Relaxed structures from a DFT study of F on O's site next to Ti on Hf's site in HfO2 (Pca21)

They can include metastable forms and reference structures, such as a clean host or a free molecule. Learned potentials proposed many of the starting structures, and made any amorphous part.

A periodic cell (FHf47O95Ti, charge -1, net moment 2 μB), relaxed in DD-r2SCAN (21.2% exact exchange):
144
Lattice="-5.2256 -10.0338 5.043 -5.2256 5.0169 -10.086 5.2256 -5.0169 -10.086" pbc="T T T"
Hf -0.175 -1.177 -17.642
O -1.357 -4.793 -16.388
O -1.413 0.182 -16.39
O -0.674 -2.145 -15.818
Hf -2.461 -6.162 -15.128
Hf 0.171 -3.851 -15.125
Hf -2.458 -1.2 -15.127
O -1.22 -4.827 -13.871
O -3.837 -0.199 -13.873
O -1.217 0.204 -13.862
O -3.816 -5.296 -13.798
O -4.547 -7.904 -13.285
O -1.899 -7.195 -13.299
O 0.698 -2.862 -13.303
O -1.907 -2.163 -13.314
O -4.503 -2.857 -13.206
Hf -2.793 -8.862 -12.605
Hf -5.398 -6.16 -12.622
Hf -0.179 -6.18 -12.6
Hf -2.81 -3.855 -12.605
Hf 2.452 -3.837 -12.601
Hf -0.172 -1.164 -12.611
Hf -2.785 1.16 -12.608
O -1.397 -9.844 -11.354
O -4.013 -10.226 -11.343
O -4.014 -5.216 -11.31
O 1.219 -5.206 -11.348
O -1.395 -4.822 -11.345
O 3.83 -4.833 -11.349
O -4.008 -0.198 -11.344
O -1.403 0.195 -11.346
O -3.301 -7.883 -10.775
O -5.928 -7.176 -10.782
O -0.698 -7.16 -10.778
O 1.918 -2.849 -10.796
O -5.921 -2.145 -10.767
O -0.694 -2.141 -10.787
O -3.31 2.151 -10.789
O -3.29 -2.877 -10.738
Hf -2.441 -11.204 -10.08
Hf -5.063 -8.864 -10.083
Hf 0.167 -8.866 -10.096
Hf -2.452 -6.182 -10.079
Hf 2.792 -6.195 -10.082
Hf -5.055 -3.842 -10.07
Hf 0.178 -3.828 -10.105
Hf -2.447 -1.169 -10.08
Hf -5.064 1.161 -10.079
O -3.832 -10.234 -8.825
O -1.222 -9.827 -8.842
O -3.823 -5.208 -8.8
O 1.394 -5.205 -8.834
O -6.439 -4.825 -8.814
O -1.211 -4.805 -8.836
O 4.004 -4.836 -8.826
O -3.833 -0.196 -8.824
O -6.446 0.186 -8.828
O -1.221 0.198 -8.827
O -1.906 -12.198 -8.289
O -4.528 -7.874 -8.27
O 0.693 -7.844 -8.31
O -7.148 -7.172 -8.258
O 3.323 -7.186 -8.286
O 0.69 -2.866 -8.267
O -7.147 -2.154 -8.26
O -1.92 -2.148 -8.254
O -4.526 2.149 -8.265
O -1.903 -7.159 -8.241
O -4.533 -2.862 -8.242
Hf -2.768 -8.877 -7.565
Hf -5.397 -6.188 -7.559
Hf -0.143 -6.142 -7.635
Hf 2.448 -3.841 -7.556
Hf -5.404 -1.154 -7.56
Hf -0.165 -1.166 -7.564
Hf -2.781 1.164 -7.559
Hf -0.16 -11.165 -7.528
Hf 2.403 -8.858 -7.519
Hf -8.014 -3.838 -7.544
Hf -2.786 -3.84 -7.548
O 1.322 -10.331 -6.337
O -4.024 -10.205 -6.308
O -1.432 -9.888 -6.346
O -9.239 -5.22 -6.3
O -4.033 -5.199 -6.287
O 1.176 -5.204 -6.31
O -1.414 -4.884 -6.307
O -6.627 -4.828 -6.3
O -3.991 -0.204 -6.302
O -1.384 0.193 -6.304
O 1.921 -7.827 -5.81
F -0.703 -7.166 -5.775
O -0.703 -2.171 -5.757
O -5.925 -2.145 -5.751
O -0.691 -12.208 -5.746
O -3.276 -7.865 -5.746
O -5.916 -7.174 -5.745
O -8.512 -2.902 -5.701
O -3.303 -2.871 -5.727
O 1.915 -2.862 -5.741
O -3.303 2.152 -5.75
Hf 0.171 -13.881 -5.025
Hf -2.418 -11.173 -5.038
Ti 0.235 -8.953 -4.962
Hf -5.057 -8.869 -5.043
Hf -7.675 -6.188 -5.041
Hf -2.515 -6.153 -5.008
Hf 0.164 -3.85 -5.036
Hf -5.084 -3.825 -5.034
Hf -2.44 -1.162 -5.039
O -3.858 -10.237 -3.787
O -9.056 -5.229 -3.777
O -3.842 -5.2 -3.78
O -6.444 -4.834 -3.784
O -1.226 -4.831 -3.795
O -3.824 -0.19 -3.782
O -1.209 0.188 -3.786
O -1.287 -9.867 -3.745
O -1.911 -12.219 -3.23
O -4.514 -7.867 -3.243
O -7.14 -7.182 -3.228
O -1.914 -7.169 -3.249
O -4.529 -2.857 -3.223
O 0.694 -2.863 -3.229
O -1.911 -2.157 -3.23
Hf -2.764 -8.883 -2.538
Hf -5.402 -6.193 -2.517
Hf -0.167 -6.21 -2.511
Hf -2.778 -3.838 -2.514
Hf -0.165 -1.165 -2.519
O -4 -10.229 -1.261
O -4.009 -5.21 -1.274
O -1.401 -4.82 -1.261
O -1.39 -9.832 -1.24
O -3.304 -7.872 -0.704
O -5.92 -7.176 -0.715
O -3.31 -2.855 -0.724
O -0.695 -2.165 -0.713
Hf -2.436 -11.201 0.008
Hf -5.041 -8.854 0.012
Hf -2.451 -6.177 0.012
O -3.85 -5.187 1.24
O -3.825 -10.223 1.265
O -4.527 -7.87 1.828

A periodic cell (FHf47O95Ti, charge +1), relaxed in r2SCAN:
144
Lattice="-5.2462 -10.0603 5.0588 -5.2462 5.0301 -10.1176 5.2462 -5.0301 -10.1176" pbc="T T T"
Hf -0.156 -1.125 -17.776
O -1.377 -4.783 -16.414
O -1.49 0.016 -16.396
F -0.643 -2.208 -15.881
O -3.231 -2.694 -15.839
Hf -2.444 -6.192 -15.165
Hf 0.232 -3.973 -15.132
Ti -2.563 -1.124 -15.102
O -3.808 -0.236 -13.956
O -3.818 -5.206 -13.904
O -1.198 -4.854 -13.886
O -1.245 0.183 -13.923
O -1.933 -2.155 -13.478
O -4.54 -7.892 -13.368
O -1.926 -7.203 -13.354
O 0.7 -2.868 -13.376
O -4.551 -2.872 -13.329
Hf -0.183 -1.172 -12.665
Hf -2.784 1.173 -12.654
Hf -2.797 -8.885 -12.636
Hf -5.419 -6.209 -12.649
Hf -0.176 -6.227 -12.613
Hf -2.779 -3.843 -12.644
Hf 2.463 -3.848 -12.632
O -4.077 -10.267 -11.383
O -1.424 -9.875 -11.372
O -4.034 -5.232 -11.379
O 1.215 -5.221 -11.377
O -1.417 -4.848 -11.37
O 3.844 -4.831 -11.373
O -4.032 -0.19 -11.402
O -1.408 0.187 -11.389
O -5.971 -7.245 -10.861
O -0.724 -2.189 -10.875
O -3.332 -7.909 -10.821
O -0.705 -7.206 -10.813
O -3.328 -2.858 -10.84
O 1.922 -2.861 -10.831
O -5.954 -2.164 -10.817
O -3.321 2.164 -10.827
Hf -2.454 -11.245 -10.108
Hf -5.097 -8.904 -10.102
Hf 0.17 -8.893 -10.101
Hf -2.465 -6.21 -10.107
Hf 2.788 -6.199 -10.115
Hf -5.076 -3.864 -10.122
Hf 0.166 -3.858 -10.111
Hf -2.456 -1.17 -10.118
Hf -5.077 1.175 -10.119
O -3.849 -10.264 -8.855
O -6.464 -4.836 -8.856
O -3.845 -0.185 -8.858
O -1.218 0.193 -8.859
O -1.215 -9.87 -8.846
O -3.844 -5.224 -8.849
O 1.414 -5.226 -8.842
O -1.217 -4.838 -8.847
O 4.034 -4.802 -8.841
O -6.47 0.204 -8.839
O -1.914 -12.22 -8.29
O -4.558 -7.903 -8.305
O 0.716 -7.891 -8.276
O -7.17 -7.192 -8.297
O -1.926 -7.2 -8.287
O 3.351 -7.188 -8.299
O -4.545 -2.86 -8.303
O 0.704 -2.866 -8.3
O -7.169 -2.156 -8.286
O -1.919 -2.167 -8.309
O -4.555 2.171 -8.282
Hf -0.158 -11.213 -7.572
Hf -2.796 -8.893 -7.584
Hf 2.475 -8.865 -7.59
Hf -5.415 -6.199 -7.586
Hf -0.169 -6.197 -7.579
Hf -8.041 -3.857 -7.592
Hf -2.793 -3.859 -7.586
Hf 2.446 -3.871 -7.552
Hf -5.417 -1.178 -7.594
Hf -0.166 -1.168 -7.595
Hf -2.791 1.175 -7.589
O -4.04 -10.26 -6.328
O 1.238 -10.165 -6.305
O -1.406 -9.858 -6.317
O -9.27 -5.212 -6.322
O -4.037 -5.225 -6.318
O 1.175 -5.196 -6.314
O -6.652 -4.825 -6.322
O -1.425 -4.839 -6.315
O -4.002 -0.23 -6.321
O -1.402 0.196 -6.323
O -0.69 -12.205 -5.766
O -3.323 -7.897 -5.77
O -5.948 -7.194 -5.77
O -0.686 -7.19 -5.755
O -3.319 -2.875 -5.76
O 1.921 -2.87 -5.753
O -8.572 -2.835 -5.781
O -0.696 -2.168 -5.78
O -5.939 -2.144 -5.761
O -3.353 2.157 -5.763
Hf 0.176 -13.897 -5.072
Hf -2.457 -11.231 -5.054
Hf -5.076 -8.888 -5.062
Hf -7.692 -6.203 -5.064
Hf -2.461 -6.203 -5.054
Hf -5.078 -3.855 -5.054
Hf 0.153 -3.859 -5.061
Hf -2.427 -1.192 -5.061
Hf 0.167 -8.863 -5.025
O -3.839 -10.25 -3.794
O -1.205 -9.861 -3.798
O -9.098 -5.227 -3.798
O -3.84 -5.225 -3.787
O -6.468 -4.837 -3.79
O -1.206 -4.849 -3.782
O -3.831 -0.206 -3.791
O -1.214 0.187 -3.785
O -1.932 -12.225 -3.235
O -4.552 -7.896 -3.237
O -7.177 -7.193 -3.239
O -1.929 -7.202 -3.233
O -4.546 -2.87 -3.23
O 0.7 -2.893 -3.229
O -1.913 -2.175 -3.237
Hf -2.8 -8.89 -2.521
Hf -5.422 -6.204 -2.525
Hf -0.187 -6.218 -2.509
Hf -2.794 -3.862 -2.522
Hf -0.161 -1.18 -2.522
O -4.03 -10.259 -1.261
O -1.405 -9.876 -1.264
O -4.039 -5.224 -1.251
O -1.413 -4.835 -1.25
O -3.326 -7.898 -0.703
O -5.958 -7.203 -0.709
O -3.324 -2.859 -0.703
O -0.692 -2.152 -0.696
Hf -2.458 -11.233 -0.001
Hf -5.08 -8.89 0.006
Hf -2.463 -6.202 0.011
O -3.843 -10.262 1.268
O -3.833 -5.215 1.283
O -4.547 -7.886 1.822

A periodic cell (FHf47O95Ti, net moment 1 μB), relaxed in r2SCAN:
144
Lattice="-5.2462 -10.0603 5.0588 -5.2462 5.0301 -10.1176 5.2462 -5.0301 -10.1176" pbc="T T T"
Hf -0.14 -1.126 -17.778
O -1.401 -4.844 -16.455
O -1.418 0.101 -16.438
O -3.285 -2.854 -15.879
F -0.679 -2.218 -15.872
Hf -2.422 -6.169 -15.179
Ti 0.283 -3.954 -15.07
Hf -2.53 -1.143 -15.132
O -3.839 -5.224 -13.911
O -1.216 -4.833 -13.899
O -3.851 -0.183 -13.899
O -1.221 0.183 -13.917
O -4.548 -7.9 -13.355
O -1.923 -7.198 -13.351
O -4.532 -2.853 -13.367
O 0.697 -2.891 -13.376
O -1.921 -2.16 -13.37
Hf -0.175 -6.193 -12.65
Hf -2.775 -3.867 -12.657
Hf -2.787 -8.877 -12.64
Hf -5.413 -6.201 -12.648
Hf 2.446 -3.862 -12.646
Hf -0.167 -1.194 -12.646
Hf -2.791 1.185 -12.632
O -4.062 -10.263 -11.383
O -1.422 -9.877 -11.378
O -4.026 -5.23 -11.379
O 1.215 -5.226 -11.361
O -1.404 -4.836 -11.371
O 3.838 -4.833 -11.379
O -4.031 -0.196 -11.376
O -1.406 0.189 -11.384
O -3.323 -7.905 -10.819
O -5.958 -7.221 -10.843
O -0.703 -7.199 -10.818
O -3.317 -2.865 -10.827
O 1.921 -2.861 -10.829
O -5.947 -2.169 -10.83
O -0.699 -2.169 -10.827
O -3.32 2.166 -10.828
Hf -2.468 -11.259 -10.118
Hf -5.079 -8.893 -10.11
Hf 0.165 -8.889 -10.111
Hf -2.45 -6.205 -10.113
Hf 2.788 -6.202 -10.11
Hf -5.066 -3.852 -10.111
Hf 0.171 -3.858 -10.105
Hf -2.457 -1.168 -10.11
Hf -5.079 1.171 -10.117
O -3.847 -10.267 -8.852
O -6.459 -4.841 -8.854
O 4.038 -4.816 -8.861
O -6.464 0.201 -8.858
O -1.217 0.192 -8.854
O -1.22 -9.864 -8.849
O -3.838 -5.225 -8.848
O 1.417 -5.221 -8.832
O -1.214 -4.839 -8.846
O -3.845 -0.184 -8.84
O -1.927 -12.226 -8.294
O -4.55 -7.9 -8.301
O 0.705 -7.893 -8.293
O -7.167 -7.196 -8.296
O -1.927 -7.195 -8.287
O 3.341 -7.182 -8.266
O -4.546 -2.86 -8.29
O 0.704 -2.866 -8.284
O -7.164 -2.163 -8.3
O -1.921 -2.166 -8.294
O -4.555 2.181 -8.308
Hf -0.169 -11.224 -7.591
Hf -2.795 -8.895 -7.589
Hf 2.471 -8.896 -7.585
Hf -5.412 -6.199 -7.586
Hf -0.173 -6.206 -7.583
Hf -2.799 -3.853 -7.581
Hf 2.454 -3.854 -7.569
Hf -8.034 -3.848 -7.584
Hf -0.174 -1.163 -7.59
Hf -5.412 -1.146 -7.56
Hf -2.817 1.184 -7.556
O -4.031 -10.258 -6.323
O 1.217 -10.238 -6.323
O -1.408 -9.862 -6.321
O -9.272 -5.218 -6.32
O -4.032 -5.228 -6.318
O 1.193 -5.216 -6.303
O -6.65 -4.838 -6.323
O -1.414 -4.835 -6.317
O -4.007 -0.206 -6.296
O -1.395 0.203 -6.322
O -0.699 -12.213 -5.769
O -3.321 -7.899 -5.767
O -5.946 -7.199 -5.769
O -0.69 -7.193 -5.761
O -3.314 -2.875 -5.753
O -8.562 -2.849 -5.769
O -5.94 -2.172 -5.762
O -0.7 -2.155 -5.767
O -3.356 2.176 -5.782
O 1.931 -2.88 -5.749
Hf 0.182 -13.893 -5.076
Hf -2.455 -11.23 -5.059
Hf -5.079 -8.893 -5.056
Hf 0.175 -8.888 -5.056
Hf -7.69 -6.204 -5.059
Hf -2.456 -6.204 -5.056
Hf -5.075 -3.858 -5.05
Hf 0.145 -3.84 -5.05
Hf -2.461 -1.163 -5.059
O -3.839 -10.255 -3.792
O -1.212 -9.864 -3.794
O -9.09 -5.223 -3.797
O -3.841 -5.234 -3.789
O -6.468 -4.838 -3.792
O -1.219 -4.84 -3.788
O -3.843 -0.236 -3.757
O -1.223 0.195 -3.793
O -1.927 -12.225 -3.237
O -4.549 -7.9 -3.233
O -7.174 -7.194 -3.237
O -1.923 -7.2 -3.235
O -4.555 -2.879 -3.224
O 0.695 -2.863 -3.227
O -1.921 -2.169 -3.231
Hf -2.793 -8.891 -2.525
Hf -5.422 -6.206 -2.524
Hf -0.181 -6.209 -2.518
Hf -2.801 -3.857 -2.525
Hf -0.174 -1.166 -2.522
O -4.022 -10.264 -1.261
O -1.401 -9.872 -1.263
O -4.037 -5.225 -1.258
O -1.409 -4.836 -1.261
O -3.322 -7.9 -0.706
O -5.948 -7.199 -0.703
O -3.317 -2.868 -0.696
O -0.696 -2.154 -0.693
Hf -2.452 -11.229 0.003
Hf -5.075 -8.892 0.003
Hf -2.454 -6.204 0.007
O -3.838 -10.254 1.269
O -3.84 -5.228 1.269
O -4.55 -7.896 1.826

A periodic cell (FHf47O95Ti, charge -1, net moment 2 μB), relaxed in r2SCAN:
144
Lattice="-5.2462 -10.0603 5.0588 -5.2462 5.0301 -10.1176 5.2462 -5.0301 -10.1176" pbc="T T T"
Hf -0.177 -1.18 -17.7
O -1.366 -4.804 -16.439
O -1.423 0.184 -16.439
O -0.679 -2.153 -15.869
Hf -2.466 -6.177 -15.177
Hf 0.172 -3.861 -15.175
Hf -2.469 -1.203 -15.177
O -1.222 -4.837 -13.914
O -3.847 -0.203 -13.913
O -1.218 0.206 -13.905
O -3.836 -5.317 -13.84
O -1.917 -2.168 -13.355
O -4.568 -7.925 -13.326
O -1.909 -7.213 -13.338
O -4.527 -2.871 -13.276
O 0.699 -2.868 -13.346
Hf -5.423 -6.175 -12.665
Hf -0.173 -1.166 -12.653
Hf -2.806 -8.884 -12.646
Hf -0.18 -6.196 -12.641
Hf -2.823 -3.863 -12.65
Hf 2.461 -3.846 -12.642
Hf -2.796 1.163 -12.649
O -4.034 -10.255 -11.375
O -1.408 -9.867 -11.387
O 1.219 -5.221 -11.381
O -1.406 -4.832 -11.38
O 3.84 -4.844 -11.382
O -4.029 -0.2 -11.379
O -1.411 0.198 -11.38
O -4.035 -5.23 -11.344
O -3.314 -7.901 -10.808
O -5.95 -7.196 -10.816
O -0.699 -7.179 -10.812
O -3.307 -2.878 -10.783
O 1.927 -2.853 -10.83
O -5.944 -2.155 -10.805
O -0.696 -2.147 -10.822
O -3.321 2.158 -10.822
Hf -2.451 -11.233 -10.113
Hf -5.082 -8.887 -10.116
Hf 0.167 -8.888 -10.13
Hf -2.461 -6.197 -10.114
Hf 2.803 -6.211 -10.115
Hf -5.075 -3.853 -10.103
Hf 0.18 -3.836 -10.139
Hf -2.457 -1.172 -10.115
Hf -5.084 1.164 -10.113
O -3.842 -10.262 -8.851
O -1.223 -9.85 -8.867
O 1.403 -5.219 -8.858
O -1.211 -4.814 -8.862
O 4.024 -4.846 -8.852
O -3.843 -0.198 -8.85
O -6.467 0.187 -8.855
O -1.221 0.201 -8.853
O -3.832 -5.222 -8.826
O -6.46 -4.836 -8.84
O -1.915 -12.229 -8.314
O -4.546 -7.893 -8.295
O 0.694 -7.862 -8.337
O -7.177 -7.193 -8.283
O -1.912 -7.178 -8.267
O 3.332 -7.205 -8.309
O -4.55 -2.867 -8.27
O 0.692 -2.871 -8.293
O -7.175 -2.161 -8.287
O -1.929 -2.156 -8.283
O -4.547 2.155 -8.29
Hf -0.144 -6.156 -7.66
Hf -0.162 -11.192 -7.555
Hf -2.778 -8.899 -7.591
Hf -5.419 -6.205 -7.584
Hf -2.797 -3.85 -7.572
Hf -8.047 -3.847 -7.569
Hf 2.458 -3.849 -7.582
Hf -5.425 -1.157 -7.587
Hf -0.167 -1.169 -7.591
Hf -2.793 1.167 -7.585
Hf 2.408 -8.879 -7.542
O -1.43 -9.902 -6.358
O 1.323 -10.366 -6.346
O -4.04 -10.234 -6.326
O -9.28 -5.236 -6.317
O -4.053 -5.215 -6.304
O 1.178 -5.222 -6.327
O -1.423 -4.902 -6.324
O -6.658 -4.84 -6.318
O -4.012 -0.207 -6.32
O -1.394 0.195 -6.321
O -0.694 -12.242 -5.766
O -3.287 -7.886 -5.762
O 1.923 -7.858 -5.817
O -5.938 -7.194 -5.762
F -0.696 -7.201 -5.784
O 1.924 -2.869 -5.759
O -5.946 -2.152 -5.77
O -0.705 -2.18 -5.777
O -3.315 2.159 -5.768
O -8.544 -2.909 -5.719
O -3.314 -2.878 -5.745
Hf -2.424 -11.199 -5.058
Hf -5.076 -8.892 -5.06
Hf -7.705 -6.204 -5.058
Hf 0.166 -3.861 -5.053
Hf -5.103 -3.836 -5.052
Hf -2.449 -1.165 -5.057
Hf 0.173 -13.917 -5.043
Ti 0.255 -8.995 -4.976
Hf -2.524 -6.171 -5.023
O -3.867 -10.266 -3.797
O -1.283 -9.875 -3.761
O -9.088 -5.246 -3.786
O -3.853 -5.215 -3.79
O -6.465 -4.844 -3.793
O -1.224 -4.844 -3.804
O -3.835 -0.191 -3.791
O -1.21 0.19 -3.796
O -4.534 -7.887 -3.252
O -1.925 -7.187 -3.255
O -1.92 -12.247 -3.242
O -7.17 -7.201 -3.237
O -4.548 -2.863 -3.232
O 0.696 -2.869 -3.239
O -1.92 -2.164 -3.24
Hf -2.777 -8.906 -2.547
Hf -5.425 -6.209 -2.526
Hf -0.168 -6.23 -2.524
Hf -2.79 -3.848 -2.524
Hf -0.166 -1.168 -2.528
O -4.022 -10.258 -1.261
O -4.03 -5.226 -1.275
O -1.411 -4.832 -1.264
O -1.401 -9.857 -1.243
O -3.315 -7.892 -0.704
O -5.942 -7.196 -0.716
O -3.322 -2.862 -0.726
O -0.697 -2.171 -0.714
Hf -2.445 -11.231 0.007
Hf -5.06 -8.876 0.011
Hf -2.46 -6.192 0.01
O -3.836 -10.252 1.273
O -3.862 -5.201 1.25
O -4.547 -7.888 1.834
